K3BaAlSe4 (P-43m)

This crystal was built from Na3BaAlSe4 (P-43m; itself a randomly generated crystal) by replacing Na by K.

How was it computed?
Structure relaxed by PBEsol in the program VASP. Also run on that structure: the hybrid B3LYP (VASP) and rSCAN (GPAW). Relaxed separately: the machine-learned potential MACE-MPA-0.

A machine-learned potential finds that this structure, once disturbed, distorts and gains at least 430 meV per atom.

Where are the atoms?
data_K3BaAlSe4
_symmetry_space_group_name_H-M 'P-43m'
_symmetry_Int_Tables_number 215
_cell_length_a 6.734
_cell_length_b 6.734
_cell_length_c 6.734
_cell_angle_alpha 90
_cell_angle_beta 90
_cell_angle_gamma 90
loop_
_atom_site_label
_atom_site_fract_x
_atom_site_fract_y
_atom_site_fract_z
K1 0 0 0.5
Al1 0.5 0.5 0.5
Se1 0.2863 0.2863 0.7137
Ba1 0 0 0

Al has 4 Se at 2.49 Å.

What is known of its stability?
At 0 K, PBEsol finds it unstable, with imaginary vibration at the zone centre (down to 32i cm⁻¹).

What does the calculation predict?
Property | Method and value
Band gap (eV) | PBEsol gives 1.40, B3LYP gives 2.78, rSCAN gives 1.97
Formation energy (eV/atom) | PBEsol gives −0.798, MACE-MPA-0 gives −0.811
Volume per atom (Å³) | PBEsol gives 33.94, MACE-MPA-0 gives 35.11
Harmonic-mean electron mass (m_e) | PBEsol gives 0.508
Mean electronic permittivity | PBEsol gives 4.99

In PBEsol the gap is indirect; the valence edge is mainly Se p.

Computing times, on virtual CPUs of a shared server
Method | k-points | One run
PBEsol (VASP) | 4×4×4 | not given
rSCAN (GPAW) | 4×4×4 | 10 min on 4 CPUs
B3LYP (VASP) | 2×2×2 | not given
MACE-MPA-0 | n/a | under 1 s on 1 CPU
One run is the wall time to compute the 9-atom cell from scratch, at fixed geometry with those k-points, plus any analysis of its bands, orbitals and charges, which differs between methods.